Relaxed structures from a DFT study of Ge on Ga's site at the threading mixed (a+c) dislocation in GaN (P63mc)

They can include metastable forms and reference structures, such as a clean host or a free molecule. Learned potentials proposed many of the starting structures, and made any amorphous part.

The defect in the dipole's cell (Ga335GeN336, net moment 1 μB), relaxed in r2SCAN:
672
Lattice="19.2073 -19.3712 2.4399 18.9034 19.3712 -3.2153 0 0 10.3674" pbc="T T T"
N 16.957 11.99 -1.87
N 21.712 9.215 -1.778
N 20.17 11.984 -1.761
N 23.337 11.996 -1.796
N 15.485 14.832 -1.816
N 18.728 14.767 -1.661
Ga 13.678 10.162 -1.555
N 21.921 14.763 -1.639
Ga 28.045 7.454 -1.507
Ga 26.451 10.166 -1.374
N 20.628 17.536 -1.434
N 17.454 17.569 -1.445
Ga 16.895 10.115 -1.279
Ga 15.341 12.94 -1.321
Ga 24.917 7.426 -1.204
Ga 20.116 10.132 -1.152
Ga 23.301 10.159 -1.183
Ga 24.938 12.917 -1.188
Ga 26.625 4.717 -1.131
Ga 18.55 7.349 -1.143
Ga 21.761 7.388 -1.088
Ga 18.574 12.897 -1.132
Ga 21.775 12.907 -1.093
Ga 17.155 15.697 -1.003
Ga 20.34 4.613 -0.913
Ga 23.517 4.647 -0.94
Ga 20.359 15.672 -0.941
Ga 28.591 2.077 -0.806
Ga 25.46 1.91 -0.696
Ga 19.082 18.452 -0.716
Ga 35.314 0.986 -0.63
Ga 32.15 1.313 -0.593
Ga 19.145 1.823 -0.622
Ga 22.305 1.866 -0.631
Ga 30.324 -0.546 -0.51
Ga 21.063 -0.926 -0.294
Ga 24.224 -0.891 -0.322
Ga 27.365 -0.816 -0.34
N 7.076 4.64 -0.281
N 32.547 4.836 -0.34
Ga 12.851 0.539 -0.127
Ga 34.151 3.803 -0.114
N 10.351 4.574 -0.114
N 8.86 7.393 -0.064
Ga 26.215 -3.637 0.022
Ga 9.88 0.841 0.029
Ga 3.561 0.92 0.048
Ga 6.728 0.912 0.037
N 31.309 -4.401 0.116
N 10.523 10.203 0.096
Ga 29.487 -3.566 0.238
N 12.118 7.321 0.218
Ga 16.796 -3.796 0.318
Ga 5.439 3.695 0.262
Ga 8.651 3.663 0.329
N 29.6 4.809 0.271
N 13.715 4.407 0.401
N 27.992 7.468 0.432
N 13.722 10.176 0.418
Ga 7.208 6.467 0.453
Ga 11.925 3.575 0.556
Ge 31.155 3.883 0.616
Ga 10.427 6.411 0.638
N 15.33 7.281 0.589
N 26.407 10.185 0.57
N 15.376 12.963 0.647
Ga 31.273 -6.296 0.722
N 12.203 -4.766 0.724
N 24.899 7.417 0.743
N 16.918 10.12 0.687
Ga 15.4 -6.581 0.834
N 26.611 4.689 0.812
N 18.569 7.329 0.82
N 20.117 10.134 0.806
N 23.28 10.167 0.768
N 18.573 12.916 0.828
N 24.894 12.947 0.76
N 10.642 -7.43 0.881
N 17.134 4.503 0.927
Ga 29.628 6.614 0.891
N 21.765 7.374 0.867
Ga 12.081 9.202 0.864
N 21.75 12.928 0.861
N 33.493 -1.679 0.992
N 20.37 4.581 1.047
N 23.533 4.622 1.012
Ga 13.673 6.287 1.015
N 17.132 15.725 0.958
N 20.323 15.704 1.016
Ga 13.846 -9.261 1.074
N 28.652 1.999 1.149
Ga 28.021 9.276 1.058
Ga 13.695 12.051 1.069
N 7.55 -7.384 1.232
Ga 13.846 -4.058 1.184
Ga 33.135 -3.551 1.24
Ga 15.277 9.172 1.186
N 19.04 18.493 1.238
Ga 12.275 -6.578 1.333
N 9.224 -4.662 1.263
N 35.353 1.028 1.328
N 19.174 1.78 1.337
N 22.338 1.833 1.326
N 25.5 1.874 1.263
Ga 26.512 6.534 1.311
Ga 24.881 9.25 1.338
Ga 16.934 11.978 1.347
N 30.3 -0.575 1.421
N 32.249 1.27 1.357
N 16.015 1.634 1.353
Ga 28.205 3.829 1.405
Ga 16.955 6.399 1.402
Ga 18.512 9.198 1.401
Ga 23.34 11.993 1.437
Ga 15.451 14.793 1.397
Ga 10.692 -9.233 1.498
N 6.158 -4.606 1.492
Ga 20.194 6.45 1.547
Ga 23.377 6.48 1.517
Ga 21.719 9.225 1.452
Ga 20.157 11.977 1.465
N 11.201 -1.982 1.562
N 24.249 -0.926 1.633
N 27.378 -0.858 1.61
Ga 15.614 3.506 1.59
Ga 18.702 14.744 1.56
Ga 21.901 14.747 1.59
N 8.056 -1.848 1.68
N 14.766 -1.364 1.704
N 17.909 -1.057 1.724
N 21.088 -0.965 1.663
Ga 35.142 -0.857 1.738
Ga 18.817 3.652 1.744
Ga 25.147 3.734 1.679
Ga 9.162 -6.5 1.776
Ga 10.829 -3.82 1.847
N 4.893 -1.831 1.756
N 12.834 0.569 1.803
Ga 22.006 3.698 1.768
N 34.141 3.864 1.816
Ga 17.428 17.535 1.779
Ga 20.599 17.513 1.793
N 23.038 -3.712 1.945
Ga 32.124 -0.624 1.884
N 19.879 -3.749 2.022
N 26.245 -3.677 1.984
N 3.59 0.943 2.004
N 6.754 0.94 1.991
N 9.896 0.883 1.981
Ga 23.974 0.95 2.045
Ga 27.154 1.028 1.982
Ga 30.345 1.386 1.999
N 23.064 -14.725 2.123
Ga 7.764 -3.706 2.13
Ga 17.675 0.829 2.105
Ga 20.812 0.91 2.079
Ga 33.843 2.007 2.129
N 19.892 -14.719 2.192
N 21.626 -6.486 2.19
N 24.819 -6.461 2.171
Ga 4.628 -3.691 2.25
N 29.51 -3.575 2.185
Ga 14.656 0.577 2.25
N 5.466 3.72 2.219
N 21.627 -11.98 2.27
N 24.825 -11.971 2.252
N 23.269 -9.226 2.261
N 26.486 -9.202 2.319
N 28.057 -6.407 2.322
N 16.775 -3.879 2.255
N 8.683 3.699 2.292
N 16.77 -14.647 2.386
N 18.472 -11.964 2.434
N 20.094 -9.244 2.361
N 18.478 -6.533 2.374
Ga 19.561 -1.883 2.44
Ga 22.722 -1.84 2.384
Ga 25.885 -1.794 2.377
Ga 29.043 -1.687 2.351
Ga 12.88 -1.401 2.405
Ga 9.704 -1.002 2.383
Ga 6.518 -0.93 2.448
N 7.231 6.487 2.413
Ga 19.596 -18.448 2.522
Ga 16.396 -2.032 2.533
Ga 3.344 -0.923 2.486
N 11.959 3.596 2.514
N 31.08 3.848 2.457
N 16.941 -9.247 2.621
N 10.463 6.429 2.605
Ga 21.468 -15.684 2.723
N 31.341 -6.3 2.7
Ga 21.496 -4.622 2.69
Ga 24.672 -4.585 2.667
Ga 11.563 1.699 2.713
Ga 2.04 1.847 2.731
Ga 8.383 1.818 2.723
Ga 5.209 1.85 2.709
Ga 18.325 -15.672 2.837
N 15.334 -11.92 2.757
Ga 23.239 -7.372 2.844
N 15.342 -6.552 2.773
Ga 27.927 -4.505 2.794
Ga 32.683 4.72 2.843
N 29.55 6.557 2.825
N 12.117 9.196 2.836
Ga 20.059 -12.918 2.942
Ga 23.22 -12.909 2.852
Ga 21.697 -10.153 2.939
Ga 24.873 -10.128 2.911
Ga 26.442 -7.331 2.9
Ga 18.392 -4.679 2.859
Ga 7.096 4.613 2.94
Ga 28.084 -10.116 3.035
N 13.788 -9.227 3.014
Ga 20.091 -7.408 2.952
N 13.727 -3.774 3.002
N 13.736 6.297 2.993
N 27.97 9.251 2.999
N 13.717 12.064 3.042
Ga 18.553 -10.158 3.12
Ga 29.678 -7.277 3.136
Ga 10.358 4.531 3.099
Ga 16.933 -12.876 3.18
N 12.2 -11.87 3.201
Ga 16.971 -7.432 3.236
N 33.117 -3.542 3.196
Ga 8.849 7.378 3.152
N 15.308 9.17 3.158
N 12.213 -6.52 3.273
Ga 15.319 -4.714 3.329
N 28.114 3.749 3.34
N 26.453 6.489 3.255
N 24.853 9.233 3.285
Ga 10.489 10.192 3.308
N 16.955 11.993 3.314
N 10.633 -9.196 3.439
Ga 31.362 -4.433 3.353
N 16.981 6.379 3.368
Ga 12.079 7.297 3.427
N 18.526 9.194 3.362
N 21.712 9.215 3.405
N 20.17 11.985 3.423
N 23.337 11.996 3.387
N 15.48 14.841 3.37
Ga 15.416 -10.13 3.45
N 15.543 3.52 3.526
Ga 29.711 4.765 3.504
N 20.183 6.426 3.504
N 23.342 6.448 3.468
N 18.727 14.769 3.523
N 21.92 14.763 3.545
Ga 13.822 -12.77 3.615
N 25.081 3.681 3.626
Ga 13.758 4.418 3.639
Ga 13.678 10.163 3.629
Ga 13.841 -7.434 3.671
N 9.101 -6.458 3.719
N 35.105 -0.816 3.691
N 18.773 3.621 3.702
N 21.954 3.656 3.722
Ga 28.043 7.458 3.675
N 17.451 17.574 3.739
N 10.734 -3.736 3.782
N 32.078 -0.588 3.821
Ga 15.297 7.289 3.799
Ga 26.45 10.167 3.809
N 20.627 17.537 3.75
Ga 12.265 -10.087 3.872
N 27.09 0.975 3.942
N 30.29 1.349 3.941
Ga 16.894 10.117 3.905
Ga 15.339 12.945 3.863
Ga 12.35 -4.721 3.97
N 20.757 0.861 4.032
N 23.911 0.896 4.001
Ga 18.55 7.35 4.041
Ga 24.917 7.426 3.98
Ga 20.116 10.133 4.032
Ga 23.301 10.16 4.001
Ga 24.937 12.918 3.995
Ga 10.706 -7.407 4.127
N 7.698 -3.657 4.076
N 17.625 0.79 4.054
N 33.836 2.092 4.076
Ga 17.088 4.555 4.14
Ga 26.631 4.718 4.055
Ga 21.761 7.388 4.096
Ga 18.573 12.899 4.052
Ga 21.774 12.908 4.091
N 4.577 -3.652 4.202
Ga 33.468 -1.735 4.222
N 14.619 0.55 4.183
Ga 23.519 4.648 4.244
Ga 17.155 15.7 4.181
Ga 20.358 15.673 4.243
N 22.67 -1.891 4.338
N 25.835 -1.849 4.332
N 28.969 -1.766 4.303
N 12.826 -1.325 4.341
N 9.645 -0.95 4.343
Ga 20.341 4.613 4.27
N 19.509 -1.936 4.395
N 3.294 -0.882 4.44
N 6.46 -0.883 4.404
Ga 28.598 2.09 4.376
N 19.625 -18.42 4.478
Ga 7.575 -7.384 4.473
Ga 9.252 -4.686 4.507
N 16.393 -2.11 4.484
Ga 25.465 1.912 4.488
Ga 19.081 18.453 4.469
N 21.446 -4.662 4.642
N 24.644 -4.62 4.626
Ga 35.329 0.976 4.556
Ga 32.199 1.254 4.553
Ga 15.991 1.712 4.575
Ga 19.146 1.823 4.561
Ga 22.307 1.866 4.552
N 21.489 -15.66 4.676
Ga 6.151 -4.621 4.727
Ga 30.316 -0.528 4.685
N 11.5 1.782 4.671
N 1.992 1.888 4.685
N 5.164 1.89 4.664
N 8.343 1.865 4.68
N 18.338 -15.641 4.786
N 23.23 -12.892 4.807
N 23.22 -7.387 4.799
N 18.317 -4.736 4.804
N 27.918 -4.553 4.764
Ga 11.149 -2.069 4.795
Ga 27.363 -0.811 4.844
N 32.559 4.785 4.792
N 20.054 -12.901 4.891
N 21.683 -10.15 4.89
N 24.88 -10.124 4.869
N 20.047 -7.427 4.899
N 26.447 -7.346 4.863
Ga 8.024 -1.881 4.907
Ga 14.737 -1.282 4.942
Ga 17.888 -0.995 4.946
Ga 21.064 -0.926 4.89
Ga 24.224 -0.89 4.862
N 7.076 4.64 4.902
N 28.108 -10.115 5.001
Ga 4.864 -1.853 4.984
N 16.909 -12.858 5.122
N 18.518 -10.158 5.065
N 29.714 -7.293 5.11
Ga 12.851 0.539 5.057
Ga 34.159 3.787 5.062
N 10.351 4.574 5.07
N 8.86 7.394 5.119
Ga 18.088 -17.506 5.24
N 16.904 -7.461 5.179
Ga 23.014 -3.678 5.172
Ga 26.215 -3.635 5.206
Ga 9.88 0.842 5.213
Ga 3.563 0.919 5.232
Ga 6.729 0.912 5.221
N 15.203 -4.805 5.267
N 31.307 -4.398 5.298
Ga 19.866 -3.708 5.254
N 10.523 10.204 5.28
Ga 19.949 -14.755 5.425
Ga 23.101 -14.752 5.351
N 15.363 -10.144 5.392
Ga 21.626 -6.461 5.422
Ga 24.802 -6.433 5.398
Ga 29.489 -3.564 5.422
Ga 5.44 3.695 5.445
N 29.565 4.797 5.448
N 12.118 7.322 5.401
N 13.774 -12.807 5.546
Ga 21.659 -11.991 5.503
Ga 24.837 -11.979 5.477
Ga 23.276 -9.216 5.491
Ga 26.473 -9.195 5.541
Ga 28.022 -6.384 5.541
Ga 16.796 -3.795 5.502
Ga 8.651 3.663 5.513
Ga 16.855 -14.706 5.625
Ga 20.121 -9.236 5.597
N 13.767 -7.469 5.611
Ga 18.5 -6.504 5.615
N 13.715 4.407 5.584
Ga 7.208 6.467 5.636
N 27.984 7.473 5.615
N 13.722 10.177 5.602
Ga 18.527 -11.984 5.672
Ga 11.925 3.575 5.739
N 12.204 -10.121 5.811
Ga 10.427 6.411 5.822
N 15.33 7.281 5.772
N 26.407 10.186 5.754
N 15.375 12.965 5.83
Ga 16.99 -9.256 5.863
Ga 31.273 -6.293 5.906
N 12.203 -4.764 5.908
Ga 31.2 4.076 5.907
N 24.896 7.418 5.926
N 16.918 10.121 5.871
N 24.894 12.948 5.944
Ga 15.412 -11.954 6.002
Ga 15.4 -6.58 6.018
N 26.603 4.689 5.997
N 18.568 7.329 6.004
Ga 12.081 9.203 6.047
N 20.116 10.135 5.989
N 23.28 10.168 5.951
N 18.572 12.917 6.012
N 21.75 12.929 6.045
N 10.642 -7.428 6.066
N 17.133 4.503 6.111
Ga 29.611 6.606 6.065
N 21.764 7.375 6.05
N 17.132 15.728 6.142
N 33.486 -1.656 6.184
N 20.368 4.581 6.23
N 23.53 4.622 6.195
Ga 13.673 6.287 6.199
Ga 28.02 9.277 6.243
N 20.323 15.705 6.199
Ga 13.847 -9.258 6.257
N 28.645 2.004 6.329
Ga 13.695 12.052 6.252
N 7.549 -7.383 6.416
N 9.223 -4.661 6.447
Ga 13.846 -4.057 6.369
Ga 33.133 -3.536 6.431
N 25.499 1.873 6.446
Ga 15.277 9.172 6.369
N 19.04 18.495 6.422
Ga 12.277 -11.915 6.451
Ga 12.276 -6.577 6.517
N 35.341 1.035 6.517
N 32.218 1.344 6.493
N 16.015 1.634 6.537
N 19.173 1.779 6.521
N 22.338 1.833 6.51
Ga 26.507 6.534 6.496
Ga 24.88 9.251 6.522
Ga 16.934 11.979 6.53
N 30.299 -0.557 6.607
Ga 28.204 3.833 6.587
Ga 16.954 6.399 6.586
Ga 18.511 9.198 6.584
Ga 21.718 9.226 6.635
Ga 20.157 11.977 6.649
Ga 23.339 11.993 6.62
Ga 15.451 14.796 6.581
Ga 10.691 -9.23 6.682
N 6.157 -4.605 6.675
N 11.201 -1.982 6.745
Ga 20.193 6.45 6.73
Ga 23.376 6.48 6.7
Ga 18.701 14.746 6.744
N 21.088 -0.966 6.847
N 24.249 -0.926 6.817
N 27.379 -0.858 6.795
Ga 15.614 3.506 6.774
Ga 21.901 14.748 6.774
N 4.893 -1.831 6.94
N 8.056 -1.847 6.864
N 14.766 -1.365 6.888
N 17.909 -1.058 6.908
Ga 35.142 -0.851 6.927
Ga 18.816 3.652 6.928
Ga 25.143 3.733 6.863
Ga 9.162 -6.499 6.96
Ga 10.829 -3.819 7.03
N 12.834 0.57 6.987
Ga 22.004 3.698 6.952
N 34.132 3.874 7
Ga 17.428 17.539 6.964
Ga 20.599 17.514 6.977
N 23.037 -3.713 7.129
Ga 32.117 -0.583 7.067
N 18.039 -17.457 7.196
N 19.879 -3.749 7.205
N 26.245 -3.677 7.168
N 3.588 0.944 7.188
N 6.753 0.941 7.175
N 9.896 0.883 7.164
Ga 23.973 0.949 7.229
Ga 27.154 1.029 7.166
Ga 30.336 1.426 7.185
N 23.065 -14.725 7.306
Ga 7.764 -3.706 7.314
Ga 17.675 0.829 7.289
Ga 20.812 0.91 7.263
Ga 33.825 2.021 7.316
N 19.895 -14.72 7.375
N 24.826 -11.97 7.435
N 23.269 -9.226 7.445
N 21.626 -6.487 7.373
N 24.819 -6.461 7.355
N 16.774 -3.88 7.439
Ga 4.628 -3.69 7.434
N 29.511 -3.572 7.367
Ga 14.656 0.577 7.433
N 5.465 3.72 7.403
N 21.628 -11.98 7.454
N 20.094 -9.245 7.544
N 26.487 -9.201 7.503
N 28.058 -6.405 7.505
Ga 29.048 -1.681 7.534
N 8.682 3.699 7.476
N 16.777 -14.653 7.569
N 18.474 -11.965 7.617
N 18.477 -6.535 7.558
Ga 19.561 -1.883 7.624
Ga 22.722 -1.841 7.568
Ga 25.886 -1.794 7.562
Ga 12.88 -1.4 7.589
Ga 9.704 -1.002 7.567
Ga 6.518 -0.929 7.632
N 7.231 6.487 7.596
Ga 19.601 -18.451 7.706
Ga 16.395 -2.033 7.717
Ga 3.344 -0.923 7.669
N 11.959 3.596 7.698
N 31.077 3.776 7.725
N 16.939 -9.25 7.806
N 10.463 6.429 7.788
Ga 21.47 -15.684 7.907
N 15.338 -11.928 7.943
N 31.341 -6.298 7.884
Ga 21.496 -4.622 7.874
Ga 24.672 -4.585 7.85
Ga 11.563 1.7 7.896
Ga 2.038 1.847 7.915
Ga 8.382 1.818 7.907
Ga 5.208 1.85 7.893
Ga 18.331 -15.675 8.021
Ga 23.22 -12.909 8.036
Ga 23.239 -7.372 8.028
N 15.342 -6.555 7.956
Ga 18.392 -4.68 8.043
Ga 27.929 -4.503 7.978
N 29.547 6.549 8.004
N 12.117 9.195 8.02
Ga 20.06 -12.918 8.126
Ga 21.697 -10.153 8.122
Ga 24.874 -10.127 8.095
Ga 20.091 -7.408 8.136
Ga 26.443 -7.331 8.083
Ga 7.096 4.613 8.124
Ga 32.674 4.704 8.073
Ga 28.084 -10.116 8.218
N 13.788 -9.233 8.197
N 13.728 -3.776 8.187
N 13.735 6.297 8.177
N 27.97 9.248 8.184
N 13.718 12.062 8.226
Ga 18.553 -10.16 8.304
Ga 29.678 -7.277 8.32
Ga 10.358 4.531 8.283
Ga 8.849 7.377 8.336
N 15.308 9.169 8.342
Ga 16.938 -12.883 8.365
N 12.207 -11.887 8.389
Ga 16.97 -7.434 8.42
N 33.116 -3.535 8.382
N 26.452 6.489 8.44
N 12.214 -6.523 8.456
Ga 15.319 -4.716 8.513
Ga 31.363 -4.432 8.538
N 28.108 3.745 8.531
N 18.526 9.193 8.546
N 24.853 9.233 8.468
Ga 10.488 10.191 8.492
Ga 15.415 -10.136 8.635
N 10.636 -9.202 8.623
N 16.981 6.378 8.552
Ga 12.079 7.297 8.611
N 15.542 3.52 8.709
Ga 29.703 4.757 8.685
N 20.183 6.426 8.688
N 23.342 6.448 8.652
Ga 13.832 -12.802 8.779
N 25.076 3.679 8.81
Ga 13.758 4.418 8.823
Ga 13.841 -7.438 8.855
N 9.103 -6.46 8.903
N 35.108 -0.808 8.878
N 18.772 3.621 8.886
N 21.952 3.655 8.906
N 10.734 -3.737 8.966
N 32.092 -0.554 9.001
Ga 15.297 7.288 8.983
Ga 12.267 -10.099 9.055
N 27.081 0.97 9.126
N 30.252 1.297 9.111
Ga 12.35 -4.723 9.153
N 17.625 0.789 9.238
N 20.756 0.861 9.216
N 23.908 0.895 9.185
Ga 10.708 -7.411 9.309
N 7.698 -3.658 9.26
N 33.813 2.108 9.268
Ga 17.087 4.555 9.324
N 4.577 -3.652 9.385
Ga 33.465 -1.721 9.401
N 14.618 0.55 9.366
N 22.67 -1.892 9.522
N 25.835 -1.852 9.516
N 28.97 -1.78 9.489
N 12.826 -1.325 9.525
N 9.645 -0.951 9.526
N 19.509 -1.937 9.579
N 3.294 -0.882 9.624
N 6.46 -0.883 9.587
N 19.621 -18.418 9.663
Ga 7.575 -7.384 9.656
Ga 9.253 -4.688 9.691
N 16.393 -2.111 9.667
N 21.446 -4.663 9.826
N 24.644 -4.621 9.81
Ga 15.99 1.712 9.759
N 5.164 1.89 9.848
N 21.488 -15.66 9.86
Ga 6.151 -4.621 9.911
N 27.917 -4.557 9.948
N 11.5 1.782 9.855
N 1.989 1.888 9.869
N 8.343 1.865 9.863
N 18.336 -15.64 9.971
N 23.23 -12.892 9.99
N 23.219 -7.388 9.983
N 26.446 -7.348 10.047
N 18.316 -4.737 9.988
Ga 11.149 -2.07 9.978
N 20.053 -12.901 10.075
N 21.682 -10.151 10.073
N 24.879 -10.125 10.052
N 20.046 -7.427 10.083
Ga 8.024 -1.882 10.091
Ga 14.737 -1.282 10.125
Ga 17.888 -0.995 10.129
N 18.518 -10.158 10.249
N 28.108 -10.116 10.184
Ga 4.864 -1.853 10.168
N 16.909 -12.857 10.306
N 29.714 -7.294 10.293
Ga 18.082 -17.503 10.426
N 16.903 -7.464 10.363
Ga 19.866 -3.709 10.438
Ga 23.013 -3.679 10.356
Ga 23.101 -14.752 10.535
N 15.204 -4.806 10.45
Ga 19.947 -14.755 10.609
N 15.36 -10.15 10.576
Ga 21.625 -6.461 10.606
Ga 24.802 -6.434 10.581
N 13.766 -12.832 10.722
Ga 21.658 -11.991 10.687
Ga 24.836 -11.979 10.661
Ga 23.275 -9.216 10.675
Ga 26.473 -9.195 10.725
Ga 28.021 -6.386 10.724
Ga 16.85 -14.704 10.809
Ga 20.121 -9.237 10.781
N 13.767 -7.471 10.795
Ga 18.499 -6.506 10.798
Ga 18.525 -11.984 10.857
N 12.204 -10.126 10.994
Ga 16.987 -9.26 11.047
Ga 15.403 -11.962 11.182
Ga 12.275 -11.922 11.629
N 18.032 -17.453 12.38
